Relaxed point defects in B4S4As3 (P-3)

Each is one defect in a periodic cell, named by the atoms that it adds and removes. Nearby atoms may have rearranged, and its site needn't be the most stable one. Unless it was free, the lattice is the bulk crystal's, which may come from another functional.

Ge in place of one As atom (As17B24GeS24, charge -1), loosely relaxed in r2SCAN+rVV10:
66
Lattice="9.1742 5.2967 0 0 10.5935 0 0 0 12.1951" pbc="T T T"
B 1.527 2.646 0.841
B 3.055 5.295 0.844
B 6.113 5.295 0.844
B 9.172 5.295 0.846
B 1.528 7.943 0.846
B 4.584 7.945 0.845
B 7.643 7.943 0.845
B 3.055 10.592 0.848
B 6.113 10.593 0.846
B 9.172 10.591 0.846
B 4.585 13.239 0.845
B 7.646 13.242 0.846
S 1.521 0.888 1.676
S 3.056 3.53 1.676
S 6.112 3.531 1.68
S 1.522 6.176 1.679
S 4.58 6.182 1.676
S 7.637 6.176 1.677
S -0.001 8.827 1.681
S 3.053 8.826 1.682
S 6.114 8.827 1.677
S 9.17 8.826 1.68
S 4.58 11.474 1.68
S 7.639 11.479 1.678
Ge 2.047 10.573 5.334
As 2.01 3.533 5.398
As 5.097 5.306 5.392
As 2.015 7.098 5.448
As 8.193 7.062 5.402
As 5.076 8.864 5.418
As 8.154 10.589 5.448
As 5.119 12.342 5.412
As 8.19 14.114 5.444
As 4.068 3.538 6.747
As 1.033 1.773 6.789
As 1.042 5.291 6.789
As 7.139 5.312 6.766
As 4.082 7.074 6.771
As 7.126 8.8 6.776
As 4.089 10.618 6.814
As 7.129 12.376 6.808
As 1.023 8.846 6.852
S 1.531 4.41 10.508
S 4.589 4.414 10.509
S 0 7.059 10.507
S 3.055 7.061 10.511
S 6.117 7.061 10.507
S 9.171 7.059 10.511
S 1.533 9.712 10.513
S 4.588 9.704 10.513
S 7.648 9.712 10.51
S 3.059 12.357 10.506
S 6.113 12.357 10.512
S 7.647 15.001 10.509
B 1.526 2.648 11.34
B 4.584 2.647 11.343
B 3.055 5.295 11.342
B 6.115 5.296 11.341
B 9.172 5.295 11.344
B 1.525 7.945 11.343
B 4.585 7.943 11.344
B 7.643 7.944 11.342
B 3.057 10.593 11.346
B 6.114 10.592 11.344
B 9.173 10.593 11.344
B 7.643 13.24 11.344

Ge in place of one As atom (As17B24GeS24, charge +1), loosely relaxed in r2SCAN+rVV10:
66
Lattice="9.1742 5.2967 0 0 10.5935 0 0 0 12.1951" pbc="T T T"
B 3.062 5.293 0.845
B 6.118 5.289 0.846
B 4.592 7.941 0.846
B 7.649 7.937 0.849
B 6.121 10.586 0.843
B 4.592 13.235 0.843
B 7.647 13.235 0.846
B 1.531 2.641 0.859
B 0.002 5.29 0.854
B 1.533 7.935 0.858
B 0.001 10.587 0.86
B 3.061 10.585 0.854
S 3.066 3.527 1.674
S 1.53 6.168 1.687
S 4.586 6.179 1.672
S 7.64 6.171 1.683
S 0.001 8.819 1.679
S 3.062 8.822 1.685
S 6.12 8.823 1.676
S 9.173 8.821 1.687
S 1.531 11.469 1.694
S 4.587 11.468 1.669
S 7.642 11.474 1.678
S 6.116 14.118 1.68
As 1.994 3.569 5.227
As 5.131 12.369 5.218
As 5.09 5.288 5.28
As 8.161 10.619 5.33
As 8.072 7.088 5.378
As 2.035 7.168 5.418
As 5.132 8.762 5.356
As 8.213 14.202 5.414
Ge 2.008 10.612 6.208
As 4.049 3.509 6.601
As 1.05 5.314 6.679
As 4.31 10.601 6.704
As 7.117 12.41 6.662
As 0.877 2.013 6.76
As 7.061 5.329 6.761
As 4.113 7.021 6.75
As 7.138 8.881 6.768
As 0.921 8.681 7.038
S 0.004 1.757 10.517
S 1.534 4.401 10.517
S 4.594 4.409 10.504
S 0.007 7.053 10.516
S 3.059 7.056 10.511
S 6.123 7.056 10.508
S 1.534 9.705 10.529
S 4.591 9.702 10.512
S 7.655 9.705 10.512
S 3.062 12.35 10.514
S 6.121 12.351 10.507
S 7.657 14.999 10.514
B 0.004 5.289 11.349
B 3.061 5.289 11.339
B 6.12 5.29 11.339
B 4.59 7.938 11.34
B 7.647 7.94 11.344
B 3.061 10.587 11.347
B 6.122 10.587 11.338
B 4.593 13.237 11.337
B 7.648 13.234 11.341
B 1.532 2.639 11.35
B 1.533 7.935 11.351
B 0.002 10.589 11.353

Ge in place of one As atom (As17B24GeS24, atomic moments summing to 0.5 μB), loosely relaxed in r2SCAN+rVV10:
66
Lattice="9.1742 5.2967 0 0 10.5935 0 0 0 12.1951" pbc="T T T"
B 0.001 5.288 0.847
B 3.059 5.29 0.841
B 6.116 5.29 0.841
B 1.53 7.936 0.848
B 4.588 7.94 0.842
B 7.647 7.937 0.844
B 3.058 10.586 0.848
B 6.118 10.587 0.84
B 4.589 13.234 0.84
B 7.647 13.235 0.843
B 1.531 2.639 0.851
B 0.001 10.585 0.852
S 3.062 3.525 1.673
S 1.527 6.169 1.68
S 4.583 6.178 1.67
S 7.64 6.17 1.677
S 0.001 8.819 1.678
S 3.057 8.822 1.681
S 6.118 8.822 1.672
S 9.172 8.82 1.681
S 1.528 11.47 1.688
S 4.584 11.468 1.671
S 7.642 11.473 1.675
S 6.115 14.119 1.676
As 1.988 3.57 5.316
As 5.094 5.287 5.334
As 5.147 12.351 5.294
As 2.016 7.146 5.435
As 8.144 7.084 5.394
As 5.101 8.817 5.356
As 8.162 10.619 5.389
As 8.208 14.158 5.444
Ge 2.026 10.628 5.799
As 4.059 3.516 6.663
As 7.124 12.408 6.748
As 0.941 1.927 6.82
As 1.048 5.328 6.75
As 7.094 5.331 6.77
As 4.102 7.047 6.752
As 7.115 8.848 6.756
As 4.225 10.609 6.772
As 0.982 8.788 6.964
S 0.002 1.755 10.514
S 1.534 4.4 10.512
S 4.592 4.408 10.502
S 0.004 7.052 10.51
S 3.058 7.055 10.507
S 6.12 7.056 10.505
S 1.534 9.706 10.519
S 4.589 9.701 10.508
S 7.652 9.705 10.508
S 3.061 12.35 10.505
S 6.117 12.351 10.506
S 7.653 14.997 10.51
B 1.53 2.638 11.345
B 0.002 5.288 11.344
B 3.059 5.289 11.338
B 6.117 5.29 11.337
B 1.53 7.936 11.344
B 4.587 7.938 11.338
B 7.646 7.938 11.34
B 0.001 10.586 11.348
B 3.06 10.588 11.343
B 6.118 10.586 11.337
B 4.589 13.236 11.336
B 7.647 13.233 11.34
